Relaxed structures from a DFT study of Al on Ta's site paired with one Ta vacancy in Al3Ta (I4/mmm)

They can include metastable forms and reference structures, such as a clean host or a free molecule. Learned potentials proposed many of the starting structures, and made any amorphous part.

A periodic cell (Al82Ta25), relaxed in r2SCAN:
107
Lattice="-11.5058 0 0 0 11.5058 0 5.7529 -5.7529 -12.7565" pbc="T T T"
Al 3.828 -3.838 -12.751
Al -3.833 0.007 -12.751
Al -3.834 -3.837 -12.727
Ta -5.747 -1.924 -12.722
Ta -1.925 -1.921 -12.728
Ta -5.75 5.76 -12.728
Ta -1.92 5.755 -12.738
Al -5.793 -3.839 -10.612
Al -1.871 -3.834 -10.62
Al 1.917 -3.833 -10.641
Al -3.832 -1.878 -10.612
Al 0.012 -1.904 -10.625
Al 3.829 -1.905 -10.619
Al -5.766 0.006 -10.619
Al -1.903 0.007 -10.626
Al 1.917 0.003 -10.638
Al -3.838 1.917 -10.642
Al 0.008 1.918 -10.641
Al 3.832 1.918 -10.638
Al -5.767 3.822 -10.625
Al -1.899 3.819 -10.631
Al 1.917 3.826 -10.641
Al -3.838 5.706 -10.62
Al 0.016 5.733 -10.631
Al 3.828 5.737 -10.626
Ta 0.023 -3.841 -8.516
Ta 3.817 -3.833 -8.501
Al -1.915 -1.916 -8.481
Al 1.918 -1.906 -8.485
Ta -3.838 0.018 -8.501
Ta 0.011 0.01 -8.51
Ta 3.826 0.008 -8.492
Al -5.766 1.916 -8.486
Al -1.905 1.913 -8.506
Al 1.921 1.914 -8.503
Ta -3.831 3.812 -8.517
Ta 0.018 3.817 -8.511
Ta 3.825 3.824 -8.51
Al -5.755 5.75 -8.481
Al -1.896 5.731 -8.513
Al 1.921 5.74 -8.506
Al -3.821 7.655 -8.486
Al -5.759 -1.912 -8.423
Al -7.698 -1.907 -6.382
Al -3.841 -1.896 -6.393
Al 0.011 -1.906 -6.395
Al -5.764 0.027 -6.382
Al -1.914 0.012 -6.375
Al 1.918 0.011 -6.358
Al -7.683 1.916 -6.358
Al -3.831 1.918 -6.361
Al 0.005 1.915 -6.371
Al -5.766 3.823 -6.395
Al -1.906 3.825 -6.389
Al 1.92 3.83 -6.371
Al -7.683 5.749 -6.375
Al -3.834 5.715 -6.397
Al 0.01 5.741 -6.389
Al -5.775 7.676 -6.392
Al -1.881 7.669 -6.397
Al 1.917 7.665 -6.361
Ta -1.928 -1.922 -4.275
Al -3.929 -0.083 -4.271
Al -3.832 3.832 -4.264
Al -0.003 3.837 -4.252
Ta -5.749 5.763 -4.275
Ta -1.935 5.769 -4.287
Al 0.002 7.666 -4.264
Al -7.588 7.764 -4.271
Al -3.936 7.77 -4.305
Ta -9.59 -1.91 -4.24
Al -7.588 -0.083 -4.237
Al -0.005 0.006 -4.246
Ta -9.585 1.913 -4.233
Ta -5.762 1.919 -4.24
Ta -1.924 1.911 -4.247
Al -7.677 3.839 -4.246
Ta -9.582 5.759 -4.246
Al -9.591 0.011 -2.127
Al -5.755 0.018 -2.119
Al -1.924 0.007 -2.138
Al -7.682 1.92 -2.127
Al -3.829 1.916 -2.137
Al 0.001 1.919 -2.12
Al -9.59 3.834 -2.12
Al -5.751 3.836 -2.116
Al -1.922 3.835 -2.128
Al -7.679 5.758 -2.138
Al -3.83 5.759 -2.148
Al 0 5.757 -2.128
Al -9.588 7.664 -2.137
Al -5.753 7.658 -2.131
Al -1.925 7.664 -2.149
Al -7.689 9.59 -2.119
Al -3.823 9.588 -2.131
Al -0.001 9.586 -2.116
Al -5.754 9.589 -0.078
Al -5.746 1.919 -0.01
Ta -3.831 3.841 -0.004
Al -5.754 5.751 -0.021
Al -1.918 5.753 -0.006
Ta -7.662 7.672 -0.017
Ta -3.839 7.674 -0.029
Ta -0.006 7.666 -0.004
Al -9.59 9.581 -0.01
Al -1.916 9.588 -0.021
Ta -3.838 11.497 -0.017

A periodic cell (Al82Ta25), relaxed in r2SCAN:
107
Lattice="-11.5058 0 0 0 11.5058 0 5.7529 -5.7529 -12.7565" pbc="T T T"
Al 0.005 -3.842 -12.751
Al -3.842 0.004 -12.752
Al 3.833 3.833 -12.754
Al -3.837 -3.837 -12.733
Al 3.827 -3.837 -12.744
Ta -5.751 -1.927 -12.738
Ta -1.922 -1.923 -12.733
Al -0.001 -0.001 -12.715
Al 3.835 -0.004 -12.749
Al -3.837 3.827 -12.744
Al -0.004 3.835 -12.749
Ta -5.751 5.754 -12.735
Ta -1.927 5.755 -12.738
Al 0.014 -1.919 -10.653
Al -1.919 0.014 -10.653
Al 1.933 0.006 -10.653
Al 0.006 1.933 -10.653
Al -5.789 -3.833 -10.615
Al -1.879 -3.833 -10.628
Al 1.921 -3.841 -10.636
Al -3.833 -1.88 -10.629
Al 3.818 -1.916 -10.616
Al -5.772 0.007 -10.642
Al -3.841 1.921 -10.636
Al 3.827 1.924 -10.628
Al -5.768 3.825 -10.621
Al -1.915 3.818 -10.615
Al 1.924 3.826 -10.628
Al -3.832 5.716 -10.615
Al 0.008 5.734 -10.642
Al 3.826 5.738 -10.621
Ta 0.01 -3.836 -8.505
Ta 3.807 -3.83 -8.505
Al -3.694 -3.695 -8.506
Al -5.769 -1.923 -8.506
Al 1.816 -1.816 -8.505
Al -1.711 -1.713 -8.505
Ta -3.835 0.009 -8.505
Ta 3.812 0.007 -8.505
Al -1.815 1.815 -8.505
Al 1.827 1.826 -8.505
Al -5.767 1.917 -8.505
Ta -3.829 3.807 -8.505
Ta 0.007 3.812 -8.505
Ta 3.817 3.816 -8.505
Al -1.922 5.737 -8.505
Al 1.918 5.738 -8.505
Al -5.739 5.767 -8.505
Al -7.688 -1.915 -6.395
Al -3.833 -1.88 -6.382
Al 0.014 -1.919 -6.357
Al -5.772 0.007 -6.369
Al -1.919 0.014 -6.357
Al 1.933 0.006 -6.358
Al -7.679 1.924 -6.382
Al -3.841 1.921 -6.375
Al 0.006 1.933 -6.357
Al -5.768 3.825 -6.389
Al -1.915 3.818 -6.395
Al 1.924 3.826 -6.382
Al -7.68 5.738 -6.389
Al -3.832 5.716 -6.396
Al 0.008 5.734 -6.369
Al -5.789 7.673 -6.395
Al -1.879 7.673 -6.382
Al 1.921 7.665 -6.374
Ta -5.751 -1.927 -4.272
Ta -1.923 -1.922 -4.278
Ta 1.911 -1.913 -4.252
Al -7.671 -0.004 -4.261
Al -3.842 0.004 -4.259
Al -0.001 -0.001 -4.295
Ta -1.913 1.911 -4.252
Al -7.673 3.833 -4.257
Al -3.837 3.827 -4.266
Al -0.004 3.835 -4.261
Ta -5.751 5.754 -4.275
Ta -1.927 5.755 -4.272
Al -7.679 7.669 -4.266
Al -3.837 7.669 -4.278
Al 0.005 7.664 -4.259
Ta -5.76 1.917 -4.24
Ta 1.913 1.913 -4.243
Ta -9.589 5.746 -4.24
Al -9.593 0 -2.119
Al -5.755 -0.002 -2.127
Al -1.918 -0.002 -2.122
Al -7.675 1.914 -2.123
Al -3.839 1.914 -2.127
Al 0 1.912 -2.119
Al -9.592 3.831 -2.123
Al -5.754 3.835 -2.132
Al -1.919 3.834 -2.127
Al -7.671 5.751 -2.132
Al -3.841 5.753 -2.135
Al -0.002 5.751 -2.127
Al -9.592 7.667 -2.127
Al -5.753 7.665 -2.135
Al -1.922 7.667 -2.131
Al -7.672 9.586 -2.127
Al -3.839 9.584 -2.131
Al -0.001 9.588 -2.122
Ta -3.836 -0.007 -0.014
Ta -3.842 3.839 -0.002
Ta -7.666 7.664 -0.002
Ta -3.839 7.666 -0.011
Ta -0.007 7.67 -0.014

A periodic cell (Al82Ta25), relaxed in r2SCAN:
107
Lattice="-11.5058 0 0 0 11.5058 0 5.7529 -5.7529 -12.7565" pbc="T T T"
Al -3.823 0.019 -12.755
Al -3.823 3.845 -12.755
Ta -5.731 -5.734 -12.737
Ta -1.903 -5.738 -12.73
Al -3.814 -3.821 -12.694
Al 0.019 -3.821 -12.688
Al 3.845 -3.821 -12.717
Ta -5.731 -1.908 -12.737
Ta -1.903 -1.904 -12.73
Al 0.025 1.932 -10.657
Al -5.757 -3.821 -10.595
Al -1.842 -3.822 -10.598
Al 1.933 -3.821 -10.637
Al -3.804 -1.865 -10.613
Al 0.022 -1.864 -10.641
Al 3.836 -1.894 -10.609
Al -5.751 0.013 -10.624
Al -1.899 0.032 -10.622
Al 1.946 0.021 -10.63
Al -3.826 1.932 -10.647
Al 3.85 1.932 -10.639
Al -1.899 3.831 -10.622
Al 1.946 3.842 -10.63
Al -5.751 3.85 -10.624
Al -3.804 5.729 -10.613
Al 0.022 5.727 -10.641
Al 3.836 5.758 -10.609
Al -3.626 -3.822 -8.505
Ta 3.8 -3.821 -8.506
Al 1.832 -1.98 -8.506
Al -5.724 -1.941 -8.506
Al -1.784 -1.937 -8.506
Ta -7.668 0.007 -8.506
Ta -3.819 0.027 -8.506
Ta 0.034 0.038 -8.506
Al -5.752 1.932 -8.506
Al -1.9 1.932 -8.506
Al 1.954 1.932 -8.506
Ta -3.819 3.837 -8.506
Ta 0.034 3.825 -8.506
Ta -7.668 3.856 -8.506
Al -5.724 5.804 -8.506
Al -1.783 5.801 -8.506
Al 1.832 5.843 -8.506
Al -7.669 -1.894 -6.402
Al -3.804 -1.865 -6.399
Al 0.021 -1.864 -6.371
Al -5.751 0.013 -6.387
Al -1.899 0.032 -6.39
Al 1.946 0.021 -6.381
Al -7.656 1.932 -6.373
Al -3.826 1.932 -6.364
Al 0.025 1.932 -6.355
Al -1.899 3.831 -6.39
Al 1.946 3.842 -6.381
Al -5.751 3.85 -6.387
Al -3.804 5.729 -6.399
Al 0.021 5.727 -6.371
Al -7.669 5.758 -6.402
Al -5.757 7.685 -6.416
Al -1.842 7.684 -6.414
Al 1.933 7.685 -6.374
Ta -9.58 -1.903 -4.254
Ta -5.731 -1.908 -4.274
Ta -1.903 -1.904 -4.281
Al -7.655 0.007 -4.253
Al -3.823 0.019 -4.257
Al 0.016 0.019 -4.254
Al -3.823 3.845 -4.256
Al 0.016 3.845 -4.254
Al -7.655 3.856 -4.253
Ta -9.58 5.766 -4.254
Ta -5.731 5.772 -4.274
Ta -1.903 5.768 -4.281
Al -7.661 7.685 -4.295
Al -3.814 7.685 -4.317
Al 0.019 7.685 -4.323
Ta -9.566 1.932 -4.23
Ta -5.746 1.932 -4.24
Ta -1.902 1.932 -4.235
Al -9.574 0.02 -2.117
Al -5.738 0.017 -2.126
Al -1.901 0.021 -2.119
Al -7.657 1.932 -2.119
Al -3.824 1.932 -2.124
Al 0.02 1.932 -2.114
Al -9.574 3.844 -2.117
Al -5.738 3.847 -2.126
Al -1.901 3.843 -2.119
Al -7.654 5.773 -2.136
Al -3.821 5.773 -2.138
Al 0.015 5.77 -2.128
Al -9.577 7.685 -2.131
Al -5.733 7.685 -2.14
Al -1.904 7.685 -2.136
Al -7.654 9.596 -2.136
Al -3.821 9.597 -2.138
Al 0.015 9.599 -2.128
Ta -3.827 0.013 -0.001
Ta -3.827 3.85 -0.001
Al -5.737 5.772 -0.001
Al -1.902 5.76 -0.002
Ta -7.655 7.685 -0.02
Ta -3.813 7.685 -0.025
Ta 0.007 7.685 -0.015
Al -5.737 9.598 0
Al -1.902 9.609 -0.002

A periodic cell (Al82Ta25), relaxed in r2SCAN:
107
Lattice="-11.5058 0 0 0 11.5058 0 5.7529 -5.7529 -12.7565" pbc="T T T"
Al -3.829 -3.835 -12.733
Al -0.006 -3.835 -12.733
Al 3.836 -3.835 -12.726
Ta -5.737 -1.926 -12.726
Ta -1.917 -1.912 -12.723
Ta 1.903 -1.926 -12.726
Ta -1.917 5.748 -12.723
Ta -5.737 5.762 -12.726
Ta 1.903 5.762 -12.726
Al -3.855 1.918 -10.662
Al 0.021 1.918 -10.662
Al -5.759 -3.835 -10.594
Al -1.917 -3.835 -10.643
Al 1.925 -3.835 -10.594
Al -3.829 -1.853 -10.616
Al -0.005 -1.853 -10.616
Al 3.836 -1.905 -10.598
Al -5.772 0.011 -10.628
Al 1.938 0.011 -10.628
Al -1.917 0.051 -10.634
Al 3.836 1.918 -10.644
Al -5.772 3.825 -10.628
Al -1.917 3.786 -10.634
Al 1.938 3.825 -10.628
Al -3.829 5.689 -10.616
Al -0.005 5.689 -10.616
Al 3.836 5.741 -10.598
Al -5.715 -1.938 -8.488
Al 1.881 -1.938 -8.488
Al -1.917 -1.792 -8.502
Ta -7.67 0.003 -8.501
Ta -3.859 0.058 -8.513
Ta 0.024 0.057 -8.513
Al -5.785 1.918 -8.495
Al -1.917 1.918 -8.504
Al 1.951 1.918 -8.495
Ta -7.67 3.834 -8.501
Ta -3.859 3.779 -8.513
Ta 0.024 3.779 -8.513
Al -1.917 5.628 -8.502
Al -5.715 5.774 -8.488
Al 1.881 5.774 -8.488
Ta -7.67 7.671 -8.498
Al -3.562 7.671 -8.449
Al -0.273 7.671 -8.449
Al -7.67 -1.909 -6.397
Al -3.747 -1.907 -6.39
Al -0.088 -1.907 -6.39
Al -5.749 -0.013 -6.381
Al -1.917 0.037 -6.38
Al 1.914 -0.013 -6.381
Al -7.67 1.918 -6.363
Al -3.853 1.918 -6.356
Al 0.018 1.918 -6.356
Al -5.749 3.849 -6.381
Al -1.917 3.799 -6.38
Al 1.914 3.849 -6.381
Al -7.67 5.746 -6.397
Al -3.746 5.743 -6.39
Al -0.088 5.743 -6.39
Al -5.752 7.671 -6.405
Al 1.917 7.671 -6.405
Al -3.757 7.671 -4.378
Al -0.078 7.671 -4.378
Ta -1.917 -1.86 -4.253
Al -7.67 -0.021 -4.265
Al -3.843 0.016 -4.251
Al 0.008 0.016 -4.251
Al -3.843 3.82 -4.251
Al 0.008 3.82 -4.251
Al -7.67 3.857 -4.265
Ta -1.917 5.697 -4.253
Ta -5.727 5.768 -4.277
Ta 1.892 5.768 -4.277
Al -7.67 7.671 -4.296
Ta -5.727 9.574 -4.277
Ta 1.892 9.574 -4.277
Ta -9.573 1.918 -4.228
Ta -5.767 1.918 -4.228
Ta -1.917 1.918 -4.229
Al -9.61 7.671 -2.152
Al -5.731 7.671 -2.152
Al -1.917 7.671 -2.156
Al -9.587 -0.001 -2.125
Al -5.753 -0.001 -2.125
Al -1.917 0.01 -2.116
Al -7.67 1.918 -2.121
Al -3.842 1.918 -2.113
Al 0.007 1.918 -2.113
Al -9.587 3.837 -2.125
Al -5.753 3.837 -2.125
Al -1.917 3.826 -2.116
Al -7.67 5.769 -2.143
Al -3.824 5.759 -2.142
Al -0.01 5.759 -2.142
Al -7.67 9.573 -2.143
Al -3.824 9.583 -2.142
Al -0.01 9.583 -2.142
Al -1.917 5.743 -0.008
Al -9.594 5.765 -0.013
Al -5.747 5.765 -0.013
Ta -7.67 7.671 -0.033
Ta -3.821 7.671 -0.024
Ta -0.013 7.671 -0.024
Al -9.594 9.577 -0.013
Al -5.747 9.577 -0.013
Al -1.917 9.599 -0.008

A periodic cell (Al82Ta25), relaxed in r2SCAN:
107
Lattice="-11.5058 0 0 0 11.5058 0 5.7529 -5.7529 -12.7565" pbc="T T T"
Al -3.831 -3.832 -12.721
Al 3.827 -3.836 -12.743
Ta -5.748 -1.925 -12.715
Ta -1.926 -1.92 -12.734
Ta -5.743 5.77 -12.707
Al -5.791 -3.823 -10.6
Al -1.877 -3.831 -10.623
Al 1.915 -3.828 -10.636
Al -3.838 -1.861 -10.621
Al 0.005 -1.901 -10.625
Al 3.829 -1.901 -10.609
Al -5.768 0.004 -10.617
Al -1.904 0.011 -10.632
Al 1.913 0.001 -10.637
Al -3.842 1.915 -10.646
Al 0.006 1.919 -10.645
Al 3.83 1.918 -10.636
Al -5.765 3.826 -10.619
Al -1.9 3.819 -10.633
Al 1.914 3.828 -10.638
Al -3.829 5.719 -10.609
Al 0.011 5.737 -10.629
Al 3.827 5.741 -10.614
Ta 0.004 -3.832 -8.515
Ta 3.819 -3.822 -8.479
Al -1.929 -1.891 -8.466
Al 1.906 -1.906 -8.488
Ta -3.848 0.04 -8.537
Ta 0.004 0.009 -8.517
Ta 3.824 0.001 -8.477
Al -5.771 1.922 -8.496
Al -1.907 1.911 -8.499
Al 1.913 1.911 -8.494
Ta -3.827 3.814 -8.518
Ta 0.01 3.818 -8.521
Ta 3.817 3.82 -8.508
Al -5.755 5.744 -8.482
Al -1.914 5.745 -8.511
Al 1.914 5.745 -8.497
Al -3.84 -3.759 -8.442
Al -5.739 -1.893 -8.394
Al -7.704 -1.906 -6.351
Al -0.007 -1.901 -6.383
Al -2.023 -0.106 -6.379
Al -5.684 -0.011 -6.389
Al 1.905 0.015 -6.365
Al -7.668 1.899 -6.362
Al -3.818 1.91 -6.375
Al -0.036 1.881 -6.379
Al -5.761 3.818 -6.397
Al -1.903 3.823 -6.393
Al 1.901 3.819 -6.379
Al -7.683 5.74 -6.379
Al -3.823 5.719 -6.407
Al -0.018 5.755 -6.396
Al -5.757 7.666 -6.379
Al -1.929 7.739 -6.369
Al 1.901 7.662 -6.361
Al -3.81 7.684 -4.364
Al -5.677 -1.922 -4.316
Al -3.809 -0.012 -4.292
Al -0.006 0.01 -4.259
Al -7.678 3.831 -4.261
Al -3.823 3.823 -4.271
Al -0.006 3.83 -4.264
Ta -5.739 5.736 -4.279
Ta -1.916 5.741 -4.281
Al -7.679 7.668 -4.276
Al 0.005 7.652 -4.262
Ta 1.897 -1.91 -4.24
Al -7.678 0.004 -4.247
Ta -5.749 1.921 -4.242
Ta -1.908 1.921 -4.241
Ta 1.901 1.927 -4.237
Ta 1.902 5.734 -4.25
Ta -1.877 9.575 -4.221
Al -5.74 7.632 -2.158
Al -9.604 0.017 -2.125
Al -5.748 0.04 -2.134
Al -1.906 0.012 -2.126
Al -7.686 1.928 -2.129
Al -3.818 1.922 -2.133
Al 0.002 1.923 -2.113
Al -9.595 3.831 -2.121
Al -5.745 3.832 -2.122
Al -1.916 3.83 -2.121
Al -7.682 5.744 -2.144
Al -3.818 5.746 -2.149
Al 0.001 5.747 -2.122
Al -9.597 7.658 -2.139
Al -1.913 7.655 -2.141
Al -7.704 9.593 -2.149
Al -3.779 9.585 -2.136
Al -0.002 9.581 -2.112
Ta -7.653 7.68 -0.051
Ta -7.67 0 -0.001
Ta -3.837 -0.009 -0.024
Al -5.746 1.924 -0.001
Ta -3.83 3.84 -0.001
Al -5.753 5.744 -0.016
Al -9.586 5.761 0.001
Al -1.919 5.751 -0.001
Ta -3.842 7.674 -0.043
Ta -0.006 7.664 -0.001
Al -9.593 9.582 0
Al -5.75 9.591 -0.037
Al -1.909 9.59 -0.002

A periodic cell (Al82Ta25), relaxed in r2SCAN:
107
Lattice="-11.5058 0 0 0 11.5058 0 5.7529 -5.7529 -12.7565" pbc="T T T"
Al -3.835 -3.837 -12.745
Al 0.001 -3.837 -12.745
Ta -5.744 -1.927 -12.722
Ta -1.917 -1.918 -12.725
Ta 1.91 -1.927 -12.722
Ta -5.747 5.756 -12.732
Ta -1.917 5.754 -12.73
Ta 1.913 5.756 -12.732
Al -1.917 -3.836 -10.67
Al -3.847 1.922 -10.657
Al 0.013 1.922 -10.657
Al -5.772 -3.831 -10.615
Al 1.938 -3.831 -10.615
Al -3.818 -1.853 -10.613
Al -0.015 -1.854 -10.613
Al 3.836 -1.901 -10.597
Al -5.77 0.01 -10.629
Al -1.917 0.041 -10.63
Al 1.936 0.01 -10.629
Al 3.836 1.921 -10.644
Al -5.77 3.826 -10.628
Al -1.917 3.796 -10.633
Al 1.936 3.826 -10.628
Al -3.817 5.689 -10.617
Al -0.017 5.689 -10.617
Al 3.836 5.736 -10.598
Al -3.766 -3.833 -8.54
Al -0.068 -3.834 -8.54
Al -5.74 -1.901 -8.467
Al 1.905 -1.901 -8.467
Ta -7.67 0.013 -8.502
Ta -3.86 0.066 -8.512
Ta 0.026 0.066 -8.512
Al -5.774 1.92 -8.506
Al -1.917 1.926 -8.509
Al 1.94 1.92 -8.506
Ta -7.67 3.827 -8.5
Ta -3.86 3.785 -8.519
Ta 0.026 3.785 -8.519
Al -5.739 5.745 -8.477
Al -1.917 5.697 -8.457
Al 1.905 5.745 -8.477
Ta -7.67 7.669 -8.48
Al -1.917 -1.851 -8.412
Ta -1.917 7.673 -6.56
Al -7.67 -1.895 -6.385
Al -3.84 -1.89 -6.418
Al 0.006 -1.891 -6.418
Al -5.754 0.012 -6.361
Al -1.917 0.045 -6.419
Al 1.92 0.012 -6.361
Al -7.67 1.914 -6.359
Al -3.857 1.915 -6.354
Al 0.023 1.915 -6.354
Al -5.76 3.824 -6.367
Al -1.917 3.799 -6.407
Al 1.926 3.824 -6.367
Al -7.67 5.735 -6.365
Al -3.843 5.709 -6.373
Al 0.009 5.709 -6.373
Al -5.775 7.665 -6.348
Al 1.941 7.665 -6.348
Al -3.732 7.768 -4.405
Al -0.102 7.768 -4.405
Al -3.761 -0.09 -4.261
Al -0.073 -0.09 -4.261
Al -3.838 3.835 -4.263
Al 0.004 3.835 -4.262
Ta -1.917 5.749 -4.267
Ta -9.583 -1.904 -4.247
Ta -5.756 -1.904 -4.247
Al -7.67 0.004 -4.238
Ta -9.591 1.913 -4.225
Ta -5.748 1.913 -4.225
Ta -1.917 1.888 -4.241
Al -7.67 3.84 -4.24
Ta -5.741 5.756 -4.246
Ta 1.907 5.756 -4.246
Al -7.67 7.664 -4.249
Al -9.592 0.009 -2.125
Al -5.748 0.009 -2.125
Al -1.917 0.021 -2.109
Al -7.67 1.919 -2.121
Al -3.844 1.917 -2.124
Al 0.01 1.917 -2.124
Al -9.594 3.832 -2.117
Al -5.746 3.832 -2.117
Al -1.917 3.832 -2.123
Al -7.67 5.759 -2.125
Al -3.845 5.765 -2.144
Al 0.01 5.765 -2.144
Al -1.917 7.646 -2.131
Al -9.593 7.666 -2.146
Al -5.746 7.666 -2.146
Al -7.67 9.585 -2.12
Al -3.854 9.574 -2.136
Al 0.02 9.574 -2.136
Al -1.917 9.596 -0.071
Al -1.917 1.918 -0.006
Al -1.917 5.745 -0.022
Al -9.59 5.763 -0.007
Al -5.75 5.763 -0.007
Ta -7.67 7.67 -0.017
Ta -3.823 7.675 -0.023
Ta -0.011 7.675 -0.023
Al -9.586 9.579 -0.021
Al -5.754 9.579 -0.021

A periodic cell (Al82Ta25), relaxed in r2SCAN:
107
Lattice="-11.5058 0 0 0 11.5058 0 5.7529 -5.7529 -12.7565" pbc="T T T"
Al -3.834 0.004 -12.753
Al -3.845 -3.822 -12.685
Al -0.003 -3.839 -12.668
Al 3.84 -3.837 -12.74
Ta -1.918 -1.922 -12.718
Ta 1.912 -1.924 -12.736
Al -0.002 0.004 -12.744
Al -3.839 3.822 -12.73
Al 0.013 3.829 -12.743
Ta -5.741 5.747 -12.749
Ta -1.919 5.753 -12.698
Ta 1.916 5.757 -12.742
Al -3.849 1.903 -10.67
Al -5.799 3.804 -10.678
Al -3.874 5.69 -10.662
Al -5.77 -3.819 -10.646
Al -1.964 -3.84 -10.557
Al 1.935 -3.843 -10.589
Al -3.841 -1.869 -10.626
Al -0.014 -1.887 -10.587
Al 3.846 -1.905 -10.613
Al -5.763 0.016 -10.631
Al -1.908 0.042 -10.61
Al 1.934 0.001 -10.625
Al 0.032 1.912 -10.645
Al 3.839 1.901 -10.645
Al -1.899 3.797 -10.65
Al 1.949 3.824 -10.648
Al 0.009 5.7 -10.576
Al 3.86 5.746 -10.611
Al -3.881 -3.822 -8.507
Al -5.723 -1.891 -8.507
Al 1.915 -1.931 -8.507
Al -1.909 -1.841 -8.507
Ta -7.637 0.026 -8.507
Ta -3.835 0.07 -8.507
Ta 0.008 0.074 -8.507
Al 1.964 1.909 -8.507
Al -5.65 2.034 -8.507
Al -2.041 2.086 -8.507
Ta -7.636 3.823 -8.507
Ta 0.075 3.777 -8.507
Al -5.561 5.57 -8.507
Ta -2.148 5.617 -8.507
Al 1.951 5.764 -8.507
Ta -7.597 7.646 -8.507
Al -0.196 7.558 -8.507
Al -1.964 7.666 -6.456
Al -7.66 -1.905 -6.4
Al -3.841 -1.869 -6.388
Al -0.014 -1.887 -6.426
Al -5.763 0.016 -6.382
Al -1.908 0.042 -6.403
Al 1.934 0.001 -6.388
Al -7.667 1.901 -6.369
Al 0.032 1.912 -6.368
Al -1.899 3.797 -6.363
Al 1.949 3.824 -6.366
Al -7.646 5.746 -6.402
Al -3.873 5.689 -6.351
Al 0.009 5.7 -6.438
Al -5.77 7.687 -6.368
Al 1.935 7.663 -6.425
Al -3.849 1.904 -6.343
Al -5.799 3.804 -6.335
Ta -1.918 -1.922 -4.295
Ta 1.912 -1.924 -4.277
Al -3.834 0.004 -4.261
Al -0.002 0.004 -4.269
Al -3.839 3.822 -4.283
Al 0.013 3.829 -4.27
Ta -5.741 5.747 -4.265
Ta -1.919 5.753 -4.315
Ta 1.916 5.757 -4.271
Al -7.665 7.669 -4.273
Al -3.845 7.683 -4.329
Al -0.003 7.666 -4.345
Ta -5.756 -1.908 -4.242
Al -7.668 -0.005 -4.241
Ta -9.575 1.909 -4.221
Ta -5.757 1.914 -4.221
Ta -1.92 1.927 -4.247
Al -7.672 3.835 -4.247
Al -1.917 7.667 -2.161
Al 0 9.578 -2.152
Al -9.59 -0.001 -2.123
Al -5.752 0.003 -2.107
Al -1.921 -0.002 -2.132
Al -7.67 1.914 -2.096
Al -3.84 1.916 -2.107
Al 0.006 1.921 -2.123
Al -9.587 3.831 -2.12
Al -5.753 3.825 -2.105
Al -1.92 3.832 -2.129
Al -7.674 5.751 -2.125
Al -3.837 5.751 -2.133
Al 0.001 5.756 -2.149
Al -9.592 7.669 -2.15
Al -5.747 7.674 -2.134
Al -7.673 9.585 -2.128
Al -3.834 9.584 -2.137
Ta -0.003 3.845 -0.015
Al -1.915 5.748 -0.016
Ta -7.673 7.68 -0.01
Ta -3.822 7.662 -0.035
Ta -0.004 7.667 -0.036
Al -1.919 9.588 -0.01

A periodic cell (Al82Ta25), relaxed in r2SCAN:
107
Lattice="-11.5058 0 0 0 11.5058 0 5.7529 -5.7529 -12.7565" pbc="T T T"
Ta -5.733 -5.736 -12.719
Al -3.828 -3.825 -12.711
Al 3.836 -3.832 -12.747
Ta -5.744 -1.913 -12.716
Ta -1.92 -1.911 -12.731
Al -3.828 0.011 -12.697
Al 3.835 0.003 -12.746
Ta -5.744 1.911 -12.745
Al -3.835 3.833 -12.74
Al 1.916 0.013 -10.656
Al -5.796 -3.802 -10.595
Al -1.875 -3.797 -10.601
Al 1.916 -3.842 -10.646
Al -3.833 -1.858 -10.62
Al 0.022 -1.91 -10.621
Al 3.808 -1.911 -10.615
Al -5.801 -0.002 -10.617
Al -1.871 -0.002 -10.626
Al -3.835 1.928 -10.64
Al 0.007 1.934 -10.637
Al 3.829 1.935 -10.635
Al -5.764 3.827 -10.606
Al -1.902 3.825 -10.611
Al 1.916 3.837 -10.646
Al -3.836 5.729 -10.61
Al -0.003 5.741 -10.628
Al 3.839 5.74 -10.625
Al -3.84 -3.683 -8.5
Al 1.906 -1.916 -8.511
Ta 0.032 0.026 -8.519
Ta 3.783 0.033 -8.511
Al -5.696 1.825 -8.501
Al -1.991 1.812 -8.505
Al 1.911 1.937 -8.518
Ta -3.832 3.8 -8.493
Ta -0.011 3.821 -8.517
Ta 3.832 3.822 -8.512
Al 1.909 5.732 -8.518
Al -5.749 5.757 -8.479
Al -1.931 5.764 -8.487
Ta 0.02 7.66 -8.52
Ta 3.791 7.652 -8.509
Al -5.755 -1.828 -8.404
Al -1.959 -1.809 -8.42
Al -7.719 -1.92 -6.42
Ta -3.904 -1.94 -6.394
Al 0.036 -1.919 -6.409
Al -5.782 0.026 -6.383
Al -1.902 -0.021 -6.369
Al 1.91 0.024 -6.365
Al -7.683 1.93 -6.381
Al -3.83 1.922 -6.352
Al -0.009 1.916 -6.386
Al -5.772 3.815 -6.398
Al -1.897 3.815 -6.387
Al 1.904 3.825 -6.377
Al -7.691 5.72 -6.382
Al -3.824 5.707 -6.359
Al -0.004 5.734 -6.388
Al -5.797 7.617 -6.398
Al 1.91 7.643 -6.376
Al -1.88 7.676 -6.385
Al -3.842 -0.009 -4.388
Al -3.842 7.657 -4.379
Al -5.737 -1.922 -4.292
Al -7.67 0.023 -4.284
Al 0.001 0.006 -4.273
Al -3.82 3.826 -4.255
Ta -1.901 5.734 -4.251
Al -7.67 7.64 -4.291
Al 0.007 7.652 -4.276
Ta -5.765 1.947 -4.237
Ta -1.906 1.921 -4.245
Ta 1.905 1.927 -4.231
Al -7.684 3.828 -4.241
Al -0.005 3.827 -4.245
Ta -5.765 5.71 -4.25
Ta 1.905 5.734 -4.239
Ta -9.572 9.586 -4.246
Ta -1.881 9.574 -4.249
Al -5.721 7.628 -2.153
Al -9.594 0.016 -2.124
Al -5.723 0.042 -2.145
Al -1.913 0.016 -2.136
Al -7.683 1.923 -2.123
Al -3.819 1.926 -2.13
Al 0.009 1.916 -2.108
Al -9.593 3.835 -2.115
Al -5.747 3.835 -2.117
Al -1.914 3.834 -2.115
Al -7.68 5.747 -2.131
Al -3.819 5.74 -2.139
Al 0.008 5.751 -2.114
Al -1.917 7.648 -2.141
Al -9.592 7.656 -2.133
Al -7.704 9.591 -2.131
Al -3.774 9.589 -2.126
Al 0.007 9.586 -2.128
Ta -7.667 0.004 0.001
Ta -3.832 -0.006 -0.024
Al -5.743 1.928 0.001
Ta -3.829 3.837 -0.007
Al -5.742 5.748 0.001
Ta -7.656 7.677 -0.026
Ta -3.836 7.68 -0.036
Al -5.749 9.593 -0.025
Al -1.899 9.592 -0.015
